Relaxed structures: Cmcm ZrTe5(010) on F-43m GaAs(111)B

2 cells of ZrTe5(010) on 8 of GaAs(111)B, with [100] along [10-1]; the film is strained by +1.1% and −0.5% in the plane and −0.2% along its normal. The learned potential PET-MAD placed the film on the substrate, for up to three pairs of terminations. DFT then relaxed up to 6 Å on each side of the interface, with the rest of the substrate held and the rest of the film rigid, and the same atoms of each slab alone.

The interface (56 As, 56 Ga, 40 Te and 8 Zr atoms), relaxed in r2SCAN+rVV10:
160
Lattice="7.9899 0 0 0 13.8389 0 0 0 48" pbc="T T F"
Ga 3.992 2.481 6.747
Ga 2.153 5.671 6.743
Ga 5.836 5.673 6.747
Ga 7.987 9.4 6.747
Ga 1.841 12.592 6.747
Ga 6.148 12.59 6.743
As 7.987 0.291 6.83
As 1.741 3.31 6.827
As 6.244 3.308 6.829
As 3.992 7.21 6.83
As 2.249 10.227 6.829
As 5.736 10.229 6.827
As 0 6.915 6.89
As 3.995 13.834 6.89
Ga 0.002 0.004 9.312
Ga 1.993 3.455 9.309
Ga 5.999 3.454 9.312
Ga 3.997 6.924 9.312
Ga 2.004 10.374 9.312
Ga 5.988 10.374 9.309
Ga 3.998 -0.001 9.386
Ga 0.003 6.918 9.386
As 1.993 1.155 10.176
As 6.001 1.155 10.177
As 0.002 4.604 10.176
As 3.996 4.611 10.166
As 2.006 8.074 10.177
As 5.988 8.075 10.176
As 0.001 11.53 10.166
As 3.997 11.524 10.176
Ga 1.998 1.153 12.613
Ga 5.992 1.153 12.613
Ga 0 4.613 12.613
Ga 3.995 4.613 12.613
Ga 1.998 8.073 12.613
Ga 5.992 8.073 12.613
Ga 0 11.532 12.613
Ga 3.995 11.532 12.613
As 0 2.307 13.428
As 3.995 2.307 13.428
As 1.998 5.766 13.428
As 5.992 5.766 13.428
As 0 9.226 13.428
As 3.995 9.226 13.428
As 1.998 12.686 13.428
As 5.992 12.686 13.428
Ga 0 2.307 15.875
Ga 3.995 2.307 15.875
Ga 1.998 5.766 15.875
Ga 5.992 5.766 15.875
Ga 0 9.226 15.875
Ga 3.995 9.226 15.875
Ga 1.998 12.686 15.875
Ga 5.992 12.686 15.875
As 0 0 16.69
As 3.995 0 16.69
As 1.998 3.46 16.69
As 5.992 3.46 16.69
As 0 6.919 16.69
As 3.995 6.919 16.69
As 1.998 10.379 16.69
As 5.992 10.379 16.69
Ga 0 0 19.137
Ga 3.995 0 19.137
Ga 1.998 3.46 19.137
Ga 5.992 3.46 19.137
Ga 0 6.919 19.137
Ga 3.995 6.919 19.137
Ga 1.998 10.379 19.137
Ga 5.992 10.379 19.137
As 1.998 1.153 19.952
As 5.992 1.153 19.952
As 0 4.613 19.952
As 3.995 4.613 19.952
As 1.998 8.073 19.952
As 5.992 8.073 19.952
As 0 11.532 19.952
As 3.995 11.532 19.952
Ga 1.998 1.153 22.398
Ga 5.992 1.153 22.398
Ga 0 4.613 22.398
Ga 3.995 4.613 22.398
Ga 1.998 8.073 22.398
Ga 5.992 8.073 22.398
Ga 0 11.532 22.398
Ga 3.995 11.532 22.398
As 3.991 9.228 23.137
As 0.006 2.319 23.213
As 3.988 2.318 23.212
As 5.993 5.755 23.19
As 7.989 9.226 23.157
As 1.996 12.687 23.237
As 1.994 5.784 23.314
As 5.99 12.672 23.267
Ga 3.901 9.212 25.549
Ga 6.007 5.683 25.629
Ga 0.034 9.18 25.578
Ga 4.126 2.456 25.655
Ga 7.847 2.465 25.657
Ga 1.982 12.465 25.702
Ga 1.93 5.865 25.847
Ga 5.963 12.551 25.767
As 3.955 0.041 26.305
As 7.984 0.042 26.266
As 1.995 3.478 26.545
As 4.089 6.961 26.497
As 5.964 10.172 26.467
As 7.827 6.988 26.622
As 1.966 10.226 26.632
As 5.985 3.502 26.79
Ga 5.756 8.062 28.152
Te 7.892 0.622 28.872
Te 3.983 0.699 28.886
Ga 2.027 4.099 28.912
Te 3.876 11.511 29.126
Te -0.001 11.553 29.118
Te 2.001 6.597 29.862
Te 5.99 5.855 29.979
Te 4.118 8.824 30.509
Zr 5.913 12.967 30.587
Zr 1.971 13.073 30.583
Te 0.048 3.545 30.701
Te 4.027 3.582 30.69
Te 7.945 8.829 30.747
Te 2.021 1.869 31.975
Te 5.964 10.412 32.045
Zr 0.018 6.179 32.184
Zr 3.99 6.181 32.175
Te 6.026 1.46 32.268
Te 1.963 10.739 32.31
Te 3.903 12.98 32.823
Te 7.938 13.06 32.788
Te 2.007 4.796 33.908
Te 6.002 4.796 33.908
Te 1.999 7.549 33.9
Te 5.994 7.549 33.9
Te 2.006 0.628 36
Te 6.001 0.628 36
Te 2.003 11.715 35.997
Te 5.998 11.715 35.997
Te 0.001 6.186 37.364
Te 3.996 6.186 37.364
Zr 0.009 13.09 37.7
Zr 4.003 13.09 37.7
Te 2.002 3.602 38.031
Te 5.997 3.602 38.031
Te 2 8.735 38.034
Te 5.995 8.735 38.034
Te 0 1.835 39.212
Te 3.995 1.835 39.212
Te 0.001 10.502 39.212
Te 3.996 10.502 39.212
Zr 1.997 6.17 39.583
Zr 5.992 6.17 39.583
Te 2.002 13.107 39.924
Te 5.997 13.107 39.924
Te 0.002 4.786 41.283
Te 3.997 4.786 41.283
Te 3.993 7.542 41.288
Te 7.988 7.542 41.288

The strained slab of Cmcm ZrTe5(010) alone (40 Te and 8 Zr atoms), relaxed in r2SCAN+rVV10:
48
Lattice="7.9899 0 0 0 13.8389 0 0 0 25.92" pbc="T T F"
Te 0.001 0.619 6.612
Te 3.996 0.619 6.613
Te 0.001 11.713 6.615
Te 3.996 11.713 6.616
Te 2.001 6.175 7.987
Te 5.997 6.176 7.987
Zr 1.999 13.087 8.315
Zr 5.994 13.087 8.315
Te 0.003 3.604 8.675
Te 3.998 3.604 8.675
Te 0.002 8.736 8.683
Te 3.997 8.736 8.683
Te 2 1.819 9.847
Te 5.995 1.819 9.847
Te 2 10.521 9.858
Te 5.994 10.521 9.858
Zr 0.004 6.168 10.214
Zr 3.999 6.169 10.214
Te 0.002 13.094 10.536
Te 3.997 13.094 10.536
Te 2.007 4.794 11.917
Te 6.002 4.794 11.917
Te 1.999 7.547 11.908
Te 5.994 7.547 11.908
Te 2.006 0.625 14.009
Te 6.001 0.625 14.009
Te 2.003 11.713 14.006
Te 5.998 11.713 14.006
Te 0.001 6.184 15.373
Te 3.996 6.184 15.373
Zr 0.009 13.088 15.708
Zr 4.004 13.088 15.708
Te 2.002 3.599 16.04
Te 5.997 3.599 16.04
Te 2 8.732 16.043
Te 5.995 8.732 16.043
Te 0 1.833 17.221
Te 3.995 1.833 17.221
Te 0.001 10.499 17.221
Te 3.996 10.499 17.221
Zr 1.997 6.168 17.591
Zr 5.992 6.168 17.591
Te 2.003 13.105 17.933
Te 5.998 13.105 17.933
Te 0.002 4.784 19.292
Te 3.997 4.784 19.292
Te 3.993 7.54 19.297
Te 7.988 7.54 19.297

The interface (56 As, 56 Ga, 40 Te and 8 Zr atoms), relaxed in r2SCAN+rVV10:
160
Lattice="7.9899 0 0 0 13.8389 0 0 0 50.4" pbc="T T F"
As 5.987 5.761 6.55
As 1.992 12.681 6.55
Ga 5.987 3.704 8.108
Ga 4.208 6.794 8.116
Ga 7.767 6.79 8.118
Ga 1.992 10.624 8.108
Ga 0.213 13.713 8.116
Ga 3.772 13.71 8.118
As 5.984 1.148 8.637
As 1.989 8.068 8.637
Ga 1.994 3.463 8.991
Ga 5.989 10.382 8.991
As 1.994 1.129 9.256
As 4.017 4.624 9.26
As 7.96 4.619 9.256
As 5.988 8.049 9.256
As 0.022 11.543 9.26
As 3.965 11.538 9.256
Ga 5.992 1.155 11.354
Ga 1.997 8.075 11.354
Ga 1.997 1.166 11.678
Ga 0.011 4.606 11.678
Ga 3.985 4.607 11.681
Ga 5.992 8.085 11.678
Ga 4.006 11.526 11.678
Ga 7.98 11.526 11.681
As 0 2.307 12.412
As 3.995 2.307 12.412
As 1.998 5.766 12.412
As 5.992 5.766 12.412
As 0 9.226 12.412
As 3.995 9.226 12.412
As 1.998 12.686 12.412
As 5.992 12.686 12.412
Ga 0 2.307 14.858
Ga 3.995 2.307 14.858
Ga 1.998 5.766 14.858
Ga 5.992 5.766 14.858
Ga 0 9.226 14.858
Ga 3.995 9.226 14.858
Ga 1.998 12.686 14.858
Ga 5.992 12.686 14.858
As 0 0 15.674
As 3.995 0 15.674
As 1.998 3.46 15.674
As 5.992 3.46 15.674
As 0 6.919 15.674
As 3.995 6.919 15.674
As 1.998 10.379 15.674
As 5.992 10.379 15.674
Ga 0 0 18.12
Ga 3.995 0 18.12
Ga 1.998 3.46 18.12
Ga 5.992 3.46 18.12
Ga 0 6.919 18.12
Ga 3.995 6.919 18.12
Ga 1.998 10.379 18.12
Ga 5.992 10.379 18.12
As 1.998 1.153 18.936
As 5.992 1.153 18.936
As 0 4.613 18.936
As 3.995 4.613 18.936
As 1.998 8.073 18.936
As 5.992 8.073 18.936
As 0 11.532 18.936
As 3.995 11.532 18.936
Ga 1.998 1.153 21.382
Ga 5.992 1.153 21.382
Ga 0 4.613 21.382
Ga 3.995 4.613 21.382
Ga 1.998 8.073 21.382
Ga 5.992 8.073 21.382
Ga 0 11.532 21.382
Ga 3.995 11.532 21.382
As 0 2.307 22.197
As 3.995 2.307 22.197
As 1.998 5.766 22.197
As 5.992 5.766 22.197
As 0 9.226 22.197
As 3.995 9.226 22.197
As 1.998 12.686 22.197
As 5.992 12.686 22.197
Ga 0 2.333 24.63
Ga 2.014 5.814 24.643
Ga 5.976 5.815 24.644
Ga 3.995 9.204 24.632
Ga 3.995 2.32 24.665
Ga 0 9.255 24.655
Ga 2 12.705 24.656
Ga 5.99 12.705 24.655
As 0 0.035 25.378
As 1.973 3.509 25.457
As 6.016 3.509 25.456
As 0 6.931 25.466
As 3.994 6.934 25.474
As 2.037 10.39 25.468
As 5.952 10.39 25.468
As 3.995 13.829 25.52
Ga -0.001 0.168 27.779
Ga 2.419 3.257 27.841
Ga 5.57 3.257 27.841
Ga 1.659 9.986 27.85
Ga 6.33 9.986 27.85
Ga 3.994 0.545 27.93
Ga 3.994 6.888 27.92
Ga 7.989 7.34 27.877
As -0.001 11.586 28.457
As 1.899 1.197 28.968
As 6.09 1.197 28.968
As 3.995 4.661 28.991
As 2.037 7.933 29.032
As 5.951 7.933 29.032
Te 3.994 10.185 31.339
Te 3.995 12.922 31.336
Te -0.001 10.148 31.486
Te 0 12.947 31.457
Te 1.99 4.666 32.651
Te 6 4.666 32.651
Zr 2.008 11.561 33.083
Zr 5.98 11.561 33.083
Te 3.995 2.094 33.338
Te -0.001 2.08 33.361
Te 3.994 7.207 33.355
Te 7.989 7.22 33.373
Te 2.01 0.317 34.557
Te 5.979 0.317 34.557
Te 2.008 8.981 34.582
Te 5.979 8.981 34.582
Zr -0.001 4.651 34.9
Zr 3.994 4.651 34.887
Te -0.001 11.592 35.295
Te 3.994 11.582 35.29
Te 2.001 3.28 36.602
Te 5.996 3.28 36.602
Te 1.993 6.033 36.593
Te 5.988 6.033 36.593
Te 1.997 10.199 38.691
Te 5.992 10.199 38.691
Te 2 12.95 38.693
Te 5.995 12.95 38.693
Te 3.99 4.67 40.057
Te 7.985 4.67 40.057
Zr 0.002 11.574 40.393
Zr 3.997 11.574 40.393
Te 1.996 2.086 40.724
Te 5.991 2.086 40.724
Te 1.994 7.218 40.728
Te 5.989 7.218 40.728
Te 3.989 0.319 41.906
Te 7.984 0.319 41.906
Te 3.99 8.986 41.905
Te 7.985 8.986 41.905
Zr 1.991 4.654 42.276
Zr 5.986 4.654 42.276
Te 1.997 11.591 42.618
Te 5.991 11.591 42.618
Te 3.991 3.27 43.977
Te 7.986 3.27 43.977
Te 3.987 6.026 43.981
Te 7.982 6.026 43.981
